Relaxed structures from a DFT study of these cases:
- a 2-atom Ni cluster on Ru(0001), with a quarter layer of O in hcp hollows (2×2)
- a single Ni adatom on Ru(0001), with a quarter layer of O in hcp hollows (2×2)
- a 3-atom Ni cluster on Ru(0001), with a quarter layer of O in hcp hollows (2×2)
- a 4-atom Ni cluster on Ru(0001), with a quarter layer of O in hcp hollows (2×2)
- a 5-atom Ni cluster on Ru(0001), with a quarter layer of O in hcp hollows (2×2)
- a 6-atom Ni cluster on Ru(0001), with a quarter layer of O in hcp hollows (2×2)

They can include metastable forms and reference structures, such as a clean host or a free molecule. Learned potentials proposed many of the starting structures, and made any amorphous part.

A slab (NiO4Ru64, net moment 3.4 μB), relaxed in r2SCAN+rVV10 with the first 32 atoms held:
69
Lattice="10.788 0 0 -5.394 9.3427 0 0 0 26" pbc="T T F"
Ru -0.004 1.56 2
Ru 2.693 1.56 2
Ru 5.39 1.56 2
Ru 8.087 1.56 2
Ru -1.353 3.896 2
Ru 1.344 3.896 2
Ru 4.041 3.896 2
Ru 6.738 3.896 2
Ru -2.701 6.231 2
Ru -0.004 6.231 2
Ru 2.693 6.231 2
Ru 5.39 6.231 2
Ru -4.05 8.567 2
Ru -1.353 8.567 2
Ru 1.344 8.567 2
Ru 4.041 8.567 2
Ru 1.344 0.781 4.126
Ru 4.041 0.781 4.126
Ru 6.738 0.781 4.126
Ru 9.435 0.781 4.126
Ru -0.004 3.117 4.126
Ru 2.693 3.117 4.126
Ru 5.39 3.117 4.126
Ru 8.087 3.117 4.126
Ru -1.353 5.453 4.126
Ru 1.344 5.453 4.126
Ru 4.041 5.453 4.126
Ru 6.738 5.453 4.126
Ru -2.701 7.788 4.126
Ru -0.004 7.788 4.126
Ru 2.693 7.788 4.126
Ru 5.39 7.788 4.126
Ru -0.004 1.564 6.223
Ru 5.39 1.56 6.215
Ru -2.703 6.231 6.215
Ru 2.694 6.231 6.215
Ru 2.693 1.533 6.271
Ru 8.087 1.533 6.271
Ru -1.333 3.905 6.266
Ru 1.325 3.905 6.266
Ru 4.065 3.906 6.269
Ru 6.715 3.906 6.269
Ru -0.004 6.203 6.279
Ru 5.39 6.205 6.27
Ru -4.032 8.582 6.274
Ru -1.375 8.583 6.265
Ru 1.367 8.582 6.265
Ru 4.024 8.582 6.274
Ru 2.688 3.126 8.273
Ru 8.091 3.126 8.273
Ru -0.004 7.802 8.292
Ru 5.39 7.788 8.275
Ru 1.427 0.744 8.369
Ru 3.963 0.73 8.37
Ru 6.817 0.73 8.37
Ru 9.353 0.744 8.369
Ru -0.004 3.209 8.369
Ru 5.39 3.206 8.364
Ru -1.317 5.414 8.396
Ru 1.308 5.414 8.396
Ru 4.129 5.404 8.364
Ru 6.65 5.404 8.364
Ru -2.705 7.884 8.375
Ru 2.696 7.884 8.375
O -0.004 1.562 9.499
O 5.39 1.562 9.497
O -2.781 6.241 9.529
O 2.772 6.241 9.53
Ni -0.004 6.31 10.214

A slab (NiO4Ru64, net moment 2.4 μB), relaxed in r2SCAN+rVV10 with the first 32 atoms held:
69
Lattice="10.788 0 0 -5.394 9.3427 0 0 0 26" pbc="T T F"
Ru -0.004 1.56 2
Ru 2.693 1.56 2
Ru 5.39 1.56 2
Ru 8.087 1.56 2
Ru -1.353 3.896 2
Ru 1.344 3.896 2
Ru 4.041 3.896 2
Ru 6.738 3.896 2
Ru -2.701 6.231 2
Ru -0.004 6.231 2
Ru 2.693 6.231 2
Ru 5.39 6.231 2
Ru -4.05 8.567 2
Ru -1.353 8.567 2
Ru 1.344 8.567 2
Ru 4.041 8.567 2
Ru 1.344 0.781 4.126
Ru 4.041 0.781 4.126
Ru 6.738 0.781 4.126
Ru 9.435 0.781 4.126
Ru -0.004 3.117 4.126
Ru 2.693 3.117 4.126
Ru 5.39 3.117 4.126
Ru 8.087 3.117 4.126
Ru -1.353 5.453 4.126
Ru 1.344 5.453 4.126
Ru 4.041 5.453 4.126
Ru 6.738 5.453 4.126
Ru -2.701 7.788 4.126
Ru -0.004 7.788 4.126
Ru 2.693 7.788 4.126
Ru 5.39 7.788 4.126
Ru -0.007 1.562 6.215
Ru 5.387 1.551 6.207
Ru -2.695 6.238 6.207
Ru 2.68 6.238 6.208
Ru 2.691 1.534 6.275
Ru 8.085 1.534 6.275
Ru -1.331 3.91 6.275
Ru 1.32 3.909 6.274
Ru 4.063 3.91 6.268
Ru 6.715 3.909 6.267
Ru -0.006 6.203 6.271
Ru 5.388 6.205 6.268
Ru -4.028 8.582 6.275
Ru -1.378 8.582 6.271
Ru 1.368 8.582 6.271
Ru 4.017 8.581 6.274
Ru 2.693 3.118 8.28
Ru 8.085 3.118 8.28
Ru -0.005 7.789 8.27
Ru 5.389 7.787 8.281
Ru 1.423 0.736 8.37
Ru 3.959 0.738 8.369
Ru 6.814 0.74 8.369
Ru 9.351 0.735 8.371
Ru -0.006 3.213 8.371
Ru 5.388 3.187 8.384
Ru -1.279 5.408 8.369
Ru 1.264 5.406 8.369
Ru 4.096 5.421 8.384
Ru 6.677 5.419 8.384
Ru -2.705 7.881 8.37
Ru 2.693 7.881 8.369
O 5.386 1.509 9.52
O -0.007 1.562 9.499
O -2.659 6.26 9.52
O 2.645 6.259 9.52
Ni 5.387 4.675 10.315

A slab (NiO4Ru64), relaxed in RPBE with the first 32 atoms held:
69
Lattice="10.788 0 0 -5.394 9.3427 0 0 0 26" pbc="T T F"
Ru -0.004 1.56 2
Ru 2.693 1.56 2
Ru 5.39 1.56 2
Ru 8.087 1.56 2
Ru -1.353 3.896 2
Ru 1.344 3.896 2
Ru 4.041 3.896 2
Ru 6.738 3.896 2
Ru -2.701 6.231 2
Ru -0.004 6.231 2
Ru 2.693 6.231 2
Ru 5.39 6.231 2
Ru -4.05 8.567 2
Ru -1.353 8.567 2
Ru 1.344 8.567 2
Ru 4.041 8.567 2
Ru 1.344 0.781 4.126
Ru 4.041 0.781 4.126
Ru 6.738 0.781 4.126
Ru 9.435 0.781 4.126
Ru -0.004 3.117 4.126
Ru 2.693 3.117 4.126
Ru 5.39 3.117 4.126
Ru 8.087 3.117 4.126
Ru -1.353 5.453 4.126
Ru 1.344 5.453 4.126
Ru 4.041 5.453 4.126
Ru 6.738 5.453 4.126
Ru -2.701 7.788 4.126
Ru -0.004 7.788 4.126
Ru 2.693 7.788 4.126
Ru 5.39 7.788 4.126
Ru 2.693 1.538 6.327
Ru 8.088 1.538 6.327
Ru -0.004 1.559 6.254
Ru 5.39 1.552 6.251
Ru -1.333 3.906 6.327
Ru 1.326 3.906 6.327
Ru 4.062 3.906 6.322
Ru 6.719 3.907 6.323
Ru -2.694 6.235 6.252
Ru -0.004 6.206 6.321
Ru 2.687 6.235 6.252
Ru 5.391 6.208 6.323
Ru -4.03 8.578 6.327
Ru -1.374 8.579 6.321
Ru 1.366 8.579 6.321
Ru 4.023 8.578 6.327
Ru 2.693 3.116 8.374
Ru 8.087 3.116 8.374
Ru -0.004 7.788 8.359
Ru 5.39 7.788 8.374
Ru 1.418 0.739 8.468
Ru 3.971 0.74 8.465
Ru 6.81 0.74 8.465
Ru 9.363 0.739 8.468
Ru -0.004 3.2 8.468
Ru 5.39 3.175 8.491
Ru -1.282 5.411 8.465
Ru 1.274 5.411 8.466
Ru 4.093 5.423 8.49
Ru 6.688 5.423 8.491
Ru -2.701 7.87 8.466
Ru 2.694 7.87 8.466
O 5.391 1.501 9.672
O -0.003 1.559 9.656
O -2.65 6.26 9.672
O 2.643 6.26 9.673
Ni 5.39 4.673 10.447

A slab (Ni2O4Ru64, net moment 5.2 μB), relaxed in r2SCAN+rVV10 with the first 32 atoms held:
70
Lattice="10.788 0 0 -5.394 9.3427 0 0 0 26" pbc="T T F"
Ru -0.004 1.56 2
Ru 2.693 1.56 2
Ru 5.39 1.56 2
Ru 8.087 1.56 2
Ru -1.353 3.896 2
Ru 1.344 3.896 2
Ru 4.041 3.896 2
Ru 6.738 3.896 2
Ru -2.701 6.231 2
Ru -0.004 6.231 2
Ru 2.693 6.231 2
Ru 5.39 6.231 2
Ru -4.05 8.567 2
Ru -1.353 8.567 2
Ru 1.344 8.567 2
Ru 4.041 8.567 2
Ru 1.344 0.781 4.126
Ru 4.041 0.781 4.126
Ru 6.738 0.781 4.126
Ru 9.435 0.781 4.126
Ru -0.004 3.117 4.126
Ru 2.693 3.117 4.126
Ru 5.39 3.117 4.126
Ru 8.087 3.117 4.126
Ru -1.353 5.453 4.126
Ru 1.344 5.453 4.126
Ru 4.041 5.453 4.126
Ru 6.738 5.453 4.126
Ru -2.701 7.788 4.126
Ru -0.004 7.788 4.126
Ru 2.693 7.788 4.126
Ru 5.39 7.788 4.126
Ru -0.004 1.557 6.225
Ru 5.389 1.557 6.225
Ru -2.701 6.235 6.225
Ru 2.693 6.227 6.222
Ru 2.693 1.527 6.267
Ru 8.086 1.536 6.265
Ru -1.341 3.91 6.259
Ru 1.31 3.911 6.252
Ru 4.076 3.911 6.252
Ru 6.726 3.91 6.259
Ru -0.004 6.207 6.273
Ru 5.389 6.207 6.273
Ru -4.028 8.57 6.257
Ru -1.374 8.57 6.256
Ru 1.366 8.577 6.268
Ru 4.019 8.577 6.268
Ru 2.693 3.121 8.283
Ru 8.087 3.114 8.267
Ru -0.009 7.799 8.271
Ru 5.394 7.799 8.271
Ru 1.401 0.727 8.399
Ru 3.985 0.727 8.399
Ru 6.831 0.733 8.369
Ru 9.343 0.734 8.369
Ru -0.021 3.211 8.377
Ru 5.406 3.211 8.378
Ru -1.272 5.413 8.366
Ru 1.265 5.407 8.373
Ru 4.121 5.407 8.374
Ru 6.657 5.413 8.366
Ru -2.701 7.891 8.364
Ru 2.693 7.883 8.363
O -2.701 6.24 9.486
O 2.693 6.255 9.489
O -0.067 1.553 9.612
O 5.453 1.552 9.612
Ni 1.549 2.4 10.302
Ni 3.836 2.4 10.303

A slab (Ni2O4Ru64, net moment 5.5 μB), relaxed in r2SCAN+rVV10 with the first 32 atoms held:
70
Lattice="10.788 0 0 -5.394 9.3427 0 0 0 26" pbc="T T F"
Ru -0.004 1.56 2
Ru 2.693 1.56 2
Ru 5.39 1.56 2
Ru 8.087 1.56 2
Ru -1.353 3.896 2
Ru 1.344 3.896 2
Ru 4.041 3.896 2
Ru 6.738 3.896 2
Ru -2.701 6.231 2
Ru -0.004 6.231 2
Ru 2.693 6.231 2
Ru 5.39 6.231 2
Ru -4.05 8.567 2
Ru -1.353 8.567 2
Ru 1.344 8.567 2
Ru 4.041 8.567 2
Ru 1.344 0.781 4.126
Ru 4.041 0.781 4.126
Ru 6.738 0.781 4.126
Ru 9.435 0.781 4.126
Ru -0.004 3.117 4.126
Ru 2.693 3.117 4.126
Ru 5.39 3.117 4.126
Ru 8.087 3.117 4.126
Ru -1.353 5.453 4.126
Ru 1.344 5.453 4.126
Ru 4.041 5.453 4.126
Ru 6.738 5.453 4.126
Ru -2.701 7.788 4.126
Ru -0.004 7.788 4.126
Ru 2.693 7.788 4.126
Ru 5.39 7.788 4.126
Ru -0.005 1.559 6.23
Ru 5.388 1.559 6.219
Ru -2.705 6.229 6.223
Ru -0.009 6.186 6.248
Ru 2.691 6.23 6.219
Ru -1.394 8.585 6.247
Ru 1.391 8.594 6.247
Ru 2.689 1.534 6.274
Ru 8.084 1.535 6.274
Ru -1.333 3.901 6.261
Ru 1.32 3.905 6.273
Ru 4.063 3.908 6.27
Ru 6.719 3.91 6.266
Ru 5.392 6.207 6.268
Ru -4.035 8.58 6.262
Ru 4.019 8.576 6.273
Ru -0.014 7.783 8.23
Ru 2.692 3.117 8.273
Ru 8.083 3.117 8.272
Ru 5.388 7.785 8.273
Ru 1.419 0.732 8.369
Ru 3.954 0.743 8.379
Ru 9.35 0.732 8.375
Ru 6.792 0.75 8.406
Ru -0.009 3.208 8.37
Ru 5.393 3.222 8.363
Ru -1.282 5.397 8.389
Ru 1.267 5.397 8.38
Ru 4.133 5.403 8.363
Ru 6.663 5.409 8.379
Ru -2.712 7.879 8.39
Ru 2.694 7.851 8.406
O -0.011 1.559 9.496
O 5.35 1.629 9.519
O 2.731 6.164 9.519
O -2.694 6.236 9.628
Ni -1.044 7.187 10.278
Ni 1.071 8.406 10.284

A slab (Ni2O4Ru64, net moment 3.6 μB), relaxed in r2SCAN+rVV10 with the first 32 atoms held:
70
Lattice="10.788 0 0 -5.394 9.3427 0 0 0 26" pbc="T T F"
Ru -0.004 1.56 2
Ru 2.693 1.56 2
Ru 5.39 1.56 2
Ru 8.087 1.56 2
Ru -1.353 3.896 2
Ru 1.344 3.896 2
Ru 4.041 3.896 2
Ru 6.738 3.896 2
Ru -2.701 6.231 2
Ru -0.004 6.231 2
Ru 2.693 6.231 2
Ru 5.39 6.231 2
Ru -4.05 8.567 2
Ru -1.353 8.567 2
Ru 1.344 8.567 2
Ru 4.041 8.567 2
Ru 1.344 0.781 4.126
Ru 4.041 0.781 4.126
Ru 6.738 0.781 4.126
Ru 9.435 0.781 4.126
Ru -0.004 3.117 4.126
Ru 2.693 3.117 4.126
Ru 5.39 3.117 4.126
Ru 8.087 3.117 4.126
Ru -1.353 5.453 4.126
Ru 1.344 5.453 4.126
Ru 4.041 5.453 4.126
Ru 6.738 5.453 4.126
Ru -2.701 7.788 4.126
Ru -0.004 7.788 4.126
Ru 2.693 7.788 4.126
Ru 5.39 7.788 4.126
Ru 0.004 1.556 6.214
Ru 5.384 1.568 6.222
Ru -1.341 3.884 6.236
Ru 0.007 6.218 6.244
Ru 2.702 6.229 6.218
Ru -4.046 8.592 6.239
Ru -1.348 8.59 6.243
Ru 2.686 1.525 6.275
Ru 8.079 1.549 6.286
Ru 1.327 3.904 6.267
Ru 4.072 3.906 6.275
Ru 6.725 3.899 6.262
Ru -2.702 6.221 6.268
Ru 5.39 6.193 6.255
Ru 1.355 8.572 6.283
Ru 4.005 8.588 6.26
Ru 5.371 7.781 8.24
Ru 2.691 3.104 8.275
Ru 8.093 3.17 8.288
Ru -1.227 5.385 8.304
Ru -0.063 7.75 8.292
Ru -2.663 7.866 8.322
Ru 1.406 0.726 8.411
Ru 3.966 0.747 8.367
Ru 6.809 0.735 8.374
Ru 9.347 0.744 8.375
Ru -0.001 3.196 8.36
Ru 5.381 3.218 8.37
Ru 1.273 5.406 8.361
Ru 4.102 5.407 8.364
Ru 6.664 5.444 8.44
Ru 2.694 7.886 8.373
O -0.029 1.589 9.518
O 5.39 1.572 9.49
O 2.687 6.229 9.493
Ni -2.319 6.284 10.171
Ni -4.183 7.92 10.255
O 6.684 6.123 10.437

A slab (Ni2O4Ru64, net moment 0.6 μB), relaxed in RPBE with the first 32 atoms held:
70
Lattice="10.788 0 0 -5.394 9.3427 0 0 0 26" pbc="T T F"
Ru -0.004 1.56 2
Ru 2.693 1.56 2
Ru 5.39 1.56 2
Ru 8.087 1.56 2
Ru -1.353 3.896 2
Ru 1.344 3.896 2
Ru 4.041 3.896 2
Ru 6.738 3.896 2
Ru -2.701 6.231 2
Ru -0.004 6.231 2
Ru 2.693 6.231 2
Ru 5.39 6.231 2
Ru -4.05 8.567 2
Ru -1.353 8.567 2
Ru 1.344 8.567 2
Ru 4.041 8.567 2
Ru 1.344 0.781 4.126
Ru 4.041 0.781 4.126
Ru 6.738 0.781 4.126
Ru 9.435 0.781 4.126
Ru -0.004 3.117 4.126
Ru 2.693 3.117 4.126
Ru 5.39 3.117 4.126
Ru 8.087 3.117 4.126
Ru -1.353 5.453 4.126
Ru 1.344 5.453 4.126
Ru 4.041 5.453 4.126
Ru 6.738 5.453 4.126
Ru -2.701 7.788 4.126
Ru -0.004 7.788 4.126
Ru 2.693 7.788 4.126
Ru 5.39 7.788 4.126
Ru 2.693 1.539 6.326
Ru 8.087 1.539 6.315
Ru -0.003 1.556 6.267
Ru 5.389 1.556 6.267
Ru -1.343 3.909 6.312
Ru 1.318 3.908 6.307
Ru 4.067 3.908 6.307
Ru 6.729 3.909 6.312
Ru -2.701 6.237 6.263
Ru -0.004 6.21 6.326
Ru 2.693 6.228 6.263
Ru 5.39 6.211 6.326
Ru -4.033 8.57 6.314
Ru -1.37 8.57 6.314
Ru 1.363 8.575 6.318
Ru 4.023 8.575 6.318
Ru 2.693 3.125 8.391
Ru 8.087 3.114 8.356
Ru -0.007 7.797 8.364
Ru 5.392 7.797 8.364
Ru 1.396 0.73 8.504
Ru 3.99 0.73 8.504
Ru 6.822 0.737 8.459
Ru 9.352 0.737 8.459
Ru -0.023 3.201 8.473
Ru 5.408 3.201 8.473
Ru -1.281 5.418 8.463
Ru 1.273 5.411 8.472
Ru 4.113 5.411 8.472
Ru 6.667 5.419 8.463
Ru -2.701 7.875 8.459
Ru 2.693 7.869 8.457
O -2.701 6.238 9.641
O 2.693 6.259 9.647
O -0.079 1.552 9.768
O 5.465 1.552 9.768
Ni 1.543 2.406 10.446
Ni 3.842 2.406 10.446

A slab (Ni3O4Ru64, net moment 5.3 μB), relaxed in r2SCAN+rVV10 with the first 32 atoms held:
71
Lattice="10.788 0 0 -5.394 9.3427 0 0 0 26" pbc="T T F"
Ru -0.004 1.56 2
Ru 2.693 1.56 2
Ru 5.39 1.56 2
Ru 8.087 1.56 2
Ru -1.353 3.896 2
Ru 1.344 3.896 2
Ru 4.041 3.896 2
Ru 6.738 3.896 2
Ru -2.701 6.231 2
Ru -0.004 6.231 2
Ru 2.693 6.231 2
Ru 5.39 6.231 2
Ru -4.05 8.567 2
Ru -1.353 8.567 2
Ru 1.344 8.567 2
Ru 4.041 8.567 2
Ru 1.344 0.781 4.126
Ru 4.041 0.781 4.126
Ru 6.738 0.781 4.126
Ru 9.435 0.781 4.126
Ru -0.004 3.117 4.126
Ru 2.693 3.117 4.126
Ru 5.39 3.117 4.126
Ru 8.087 3.117 4.126
Ru -1.353 5.453 4.126
Ru 1.344 5.453 4.126
Ru 4.041 5.453 4.126
Ru 6.738 5.453 4.126
Ru -2.701 7.788 4.126
Ru -0.004 7.788 4.126
Ru 2.693 7.788 4.126
Ru 5.39 7.788 4.126
Ru 2.691 1.523 6.248
Ru -0.007 1.562 6.227
Ru 5.388 1.561 6.227
Ru 1.312 3.914 6.248
Ru 4.073 3.915 6.248
Ru -2.704 6.233 6.222
Ru 2.69 6.233 6.228
Ru 8.085 1.533 6.27
Ru -1.343 3.914 6.261
Ru 6.726 3.913 6.261
Ru -0.016 6.213 6.261
Ru 5.397 6.213 6.261
Ru -4.03 8.57 6.261
Ru -1.374 8.569 6.261
Ru 1.367 8.582 6.271
Ru 4.017 8.581 6.27
Ru 2.693 3.117 8.287
Ru 8.086 3.112 8.269
Ru 0 7.791 8.269
Ru 5.385 7.791 8.269
Ru 1.412 0.721 8.378
Ru 3.969 0.72 8.378
Ru 6.818 0.735 8.377
Ru 9.352 0.734 8.377
Ru -0.024 3.211 8.378
Ru 5.407 3.21 8.378
Ru -1.275 5.408 8.363
Ru 1.253 5.423 8.378
Ru 4.127 5.424 8.378
Ru 6.655 5.406 8.363
Ru -2.703 7.884 8.363
Ru 2.692 7.884 8.377
O -2.705 6.233 9.482
O -0.018 1.556 9.616
O 5.399 1.555 9.616
O 2.69 6.245 9.616
Ni 1.521 2.442 10.338
Ni 3.861 2.443 10.339
Ni 2.691 4.469 10.338

A slab (Ni3O4Ru64, net moment 5.3 μB), relaxed in r2SCAN+rVV10 with the first 32 atoms held:
71
Lattice="10.788 0 0 -5.394 9.3427 0 0 0 26" pbc="T T F"
Ru -0.004 1.56 2
Ru 2.693 1.56 2
Ru 5.39 1.56 2
Ru 8.087 1.56 2
Ru -1.353 3.896 2
Ru 1.344 3.896 2
Ru 4.041 3.896 2
Ru 6.738 3.896 2
Ru -2.701 6.231 2
Ru -0.004 6.231 2
Ru 2.693 6.231 2
Ru 5.39 6.231 2
Ru -4.05 8.567 2
Ru -1.353 8.567 2
Ru 1.344 8.567 2
Ru 4.041 8.567 2
Ru 1.344 0.781 4.126
Ru 4.041 0.781 4.126
Ru 6.738 0.781 4.126
Ru 9.435 0.781 4.126
Ru -0.004 3.117 4.126
Ru 2.693 3.117 4.126
Ru 5.39 3.117 4.126
Ru 8.087 3.117 4.126
Ru -1.353 5.453 4.126
Ru 1.344 5.453 4.126
Ru 4.041 5.453 4.126
Ru 6.738 5.453 4.126
Ru -2.701 7.788 4.126
Ru -0.004 7.788 4.126
Ru 2.693 7.788 4.126
Ru 5.39 7.788 4.126
Ru 2.693 1.523 6.248
Ru -0.005 1.559 6.228
Ru 5.39 1.559 6.228
Ru 1.312 3.914 6.248
Ru 4.074 3.914 6.247
Ru -2.702 6.231 6.222
Ru 2.692 6.232 6.228
Ru 8.087 1.533 6.27
Ru -1.341 3.913 6.261
Ru 6.727 3.913 6.26
Ru -0.013 6.212 6.261
Ru 5.399 6.213 6.261
Ru -4.029 8.568 6.26
Ru -1.374 8.568 6.261
Ru 1.368 8.581 6.27
Ru 4.018 8.58 6.27
Ru 2.692 3.117 8.287
Ru 8.087 3.111 8.269
Ru 0 7.791 8.269
Ru 5.385 7.791 8.269
Ru 1.414 0.719 8.378
Ru 3.97 0.719 8.378
Ru 6.82 0.735 8.377
Ru 9.354 0.734 8.377
Ru -0.023 3.209 8.378
Ru 5.408 3.208 8.377
Ru -1.272 5.405 8.363
Ru 1.255 5.423 8.377
Ru 4.131 5.422 8.377
Ru 6.657 5.405 8.363
Ru -2.701 7.881 8.363
Ru 2.692 7.883 8.377
O -2.701 6.23 9.482
O -0.014 1.553 9.617
O 5.401 1.554 9.617
O 2.691 6.243 9.617
Ni 1.525 2.442 10.338
Ni 3.866 2.448 10.34
Ni 2.692 4.468 10.34

A slab (Ni3O4Ru64, net moment 5.5 μB), relaxed in r2SCAN+rVV10 with the first 32 atoms held:
71
Lattice="10.788 0 0 -5.394 9.3427 0 0 0 26" pbc="T T F"
Ru -0.004 1.56 2
Ru 2.693 1.56 2
Ru 5.39 1.56 2
Ru 8.087 1.56 2
Ru -1.353 3.896 2
Ru 1.344 3.896 2
Ru 4.041 3.896 2
Ru 6.738 3.896 2
Ru -2.701 6.231 2
Ru -0.004 6.231 2
Ru 2.693 6.231 2
Ru 5.39 6.231 2
Ru -4.05 8.567 2
Ru -1.353 8.567 2
Ru 1.344 8.567 2
Ru 4.041 8.567 2
Ru 1.344 0.781 4.126
Ru 4.041 0.781 4.126
Ru 6.738 0.781 4.126
Ru 9.435 0.781 4.126
Ru -0.004 3.117 4.126
Ru 2.693 3.117 4.126
Ru 5.39 3.117 4.126
Ru 8.087 3.117 4.126
Ru -1.353 5.453 4.126
Ru 1.344 5.453 4.126
Ru 4.041 5.453 4.126
Ru 6.738 5.453 4.126
Ru -2.701 7.788 4.126
Ru -0.004 7.788 4.126
Ru 2.693 7.788 4.126
Ru 5.39 7.788 4.126
Ru -0.005 1.559 6.214
Ru 5.391 1.56 6.229
Ru -2.702 6.23 6.214
Ru 2.693 6.231 6.23
Ru 2.693 1.537 6.274
Ru 8.08 1.53 6.26
Ru -1.333 3.907 6.26
Ru 1.318 3.9 6.259
Ru 4.062 3.904 6.269
Ru 6.708 3.905 6.259
Ru -0.013 6.206 6.259
Ru 5.391 6.194 6.255
Ru -4.02 8.584 6.261
Ru -1.373 8.579 6.273
Ru 1.363 8.579 6.269
Ru 4.009 8.586 6.255
Ru 2.694 3.132 8.27
Ru 8.083 3.115 8.263
Ru 1.231 5.387 8.344
Ru 0.009 7.782 8.27
Ru 5.406 7.798 8.275
Ru 1.428 0.735 8.374
Ru 3.966 0.738 8.37
Ru 6.821 0.742 8.372
Ru 9.377 0.768 8.379
Ru -0.008 3.205 8.36
Ru 5.397 3.207 8.372
Ru -1.278 5.405 8.36
Ru 4.108 5.401 8.418
Ru 6.698 5.409 8.379
Ru -2.7 7.883 8.374
Ru 2.681 7.871 8.418
O 0.018 1.601 9.531
O 5.394 1.561 9.499
O -2.654 6.229 9.531
O 2.552 6.149 9.608
Ni 5.451 6.433 10.306
Ni 4.248 8.519 10.306
Ni 3.376 6.627 11.201

A slab (Ni3O4Ru64, net moment 5 μB), relaxed in r2SCAN+rVV10 with the first 32 atoms held:
71
Lattice="10.788 0 0 -5.394 9.3427 0 0 0 26" pbc="T T F"
Ru -0.004 1.56 2
Ru 2.693 1.56 2
Ru 5.39 1.56 2
Ru 8.087 1.56 2
Ru -1.353 3.896 2
Ru 1.344 3.896 2
Ru 4.041 3.896 2
Ru 6.738 3.896 2
Ru -2.701 6.231 2
Ru -0.004 6.231 2
Ru 2.693 6.231 2
Ru 5.39 6.231 2
Ru -4.05 8.567 2
Ru -1.353 8.567 2
Ru 1.344 8.567 2
Ru 4.041 8.567 2
Ru 1.344 0.781 4.126
Ru 4.041 0.781 4.126
Ru 6.738 0.781 4.126
Ru 9.435 0.781 4.126
Ru -0.004 3.117 4.126
Ru 2.693 3.117 4.126
Ru 5.39 3.117 4.126
Ru 8.087 3.117 4.126
Ru -1.353 5.453 4.126
Ru 1.344 5.453 4.126
Ru 4.041 5.453 4.126
Ru 6.738 5.453 4.126
Ru -2.701 7.788 4.126
Ru -0.004 7.788 4.126
Ru 2.693 7.788 4.126
Ru 5.39 7.788 4.126
Ru -0.01 1.563 6.22
Ru 5.391 1.563 6.22
Ru 1.336 3.882 6.244
Ru 4.047 3.882 6.245
Ru -2.703 6.228 6.22
Ru -0.022 6.233 6.245
Ru 2.691 6.232 6.24
Ru 5.404 6.233 6.245
Ru 1.334 8.581 6.245
Ru 4.049 8.581 6.245
Ru 8.085 1.541 6.276
Ru 2.691 1.551 6.267
Ru -1.337 3.906 6.276
Ru 6.722 3.905 6.276
Ru -4.043 8.573 6.267
Ru -1.362 8.572 6.266
Ru 8.086 3.117 8.287
Ru 2.692 3.181 8.318
Ru 1.279 5.417 8.322
Ru 4.104 5.417 8.323
Ru 0.05 7.757 8.318
Ru 5.334 7.757 8.318
Ru 2.691 7.862 8.322
Ru 1.423 0.736 8.372
Ru 3.959 0.736 8.372
Ru 6.815 0.733 8.37
Ru 9.355 0.733 8.37
Ru -0.002 3.21 8.37
Ru 5.386 3.21 8.37
Ru -1.272 5.41 8.37
Ru 6.655 5.409 8.37
Ru -2.703 7.882 8.372
O -0.012 1.564 9.483
O 5.395 1.565 9.483
O -2.703 6.224 9.484
Ni 2.691 4.851 10.308
Ni 1.495 6.922 10.308
Ni 3.887 6.923 10.308
O 2.691 6.232 11.528

A slab (Ni3O4Ru64, net moment 0.4 μB), relaxed in RPBE with the first 32 atoms held:
71
Lattice="10.788 0 0 -5.394 9.3427 0 0 0 26" pbc="T T F"
Ru -0.004 1.56 2
Ru 2.693 1.56 2
Ru 5.39 1.56 2
Ru 8.087 1.56 2
Ru -1.353 3.896 2
Ru 1.344 3.896 2
Ru 4.041 3.896 2
Ru 6.738 3.896 2
Ru -2.701 6.231 2
Ru -0.004 6.231 2
Ru 2.693 6.231 2
Ru 5.39 6.231 2
Ru -4.05 8.567 2
Ru -1.353 8.567 2
Ru 1.344 8.567 2
Ru 4.041 8.567 2
Ru 1.344 0.781 4.126
Ru 4.041 0.781 4.126
Ru 6.738 0.781 4.126
Ru 9.435 0.781 4.126
Ru -0.004 3.117 4.126
Ru 2.693 3.117 4.126
Ru 5.39 3.117 4.126
Ru 8.087 3.117 4.126
Ru -1.353 5.453 4.126
Ru 1.344 5.453 4.126
Ru 4.041 5.453 4.126
Ru 6.738 5.453 4.126
Ru -2.701 7.788 4.126
Ru -0.004 7.788 4.126
Ru 2.693 7.788 4.126
Ru 5.39 7.788 4.126
Ru 2.693 1.535 6.311
Ru 8.087 1.538 6.318
Ru -0.006 1.558 6.267
Ru 5.392 1.558 6.267
Ru -1.342 3.909 6.316
Ru 1.323 3.908 6.311
Ru 4.063 3.908 6.311
Ru 6.729 3.909 6.316
Ru -2.7 6.231 6.261
Ru -0.011 6.215 6.316
Ru 2.694 6.233 6.267
Ru 5.398 6.215 6.316
Ru -4.032 8.567 6.316
Ru -1.369 8.568 6.316
Ru 1.363 8.577 6.318
Ru 4.023 8.577 6.319
Ru 2.693 3.117 8.4
Ru 8.087 3.11 8.361
Ru 0.002 7.791 8.361
Ru 5.384 7.791 8.361
Ru 1.402 0.724 8.477
Ru 3.985 0.724 8.477
Ru 6.812 0.739 8.461
Ru 9.362 0.739 8.461
Ru -0.024 3.194 8.477
Ru 5.411 3.195 8.477
Ru -1.28 5.411 8.46
Ru 1.267 5.432 8.477
Ru 4.12 5.431 8.477
Ru 6.667 5.411 8.46
Ru -2.701 7.871 8.46
Ru 2.693 7.873 8.461
O -2.7 6.231 9.633
O -0.03 1.544 9.777
O 5.417 1.544 9.777
O 2.693 6.261 9.777
Ni 1.508 2.432 10.499
Ni 3.878 2.432 10.498
Ni 2.693 4.485 10.499
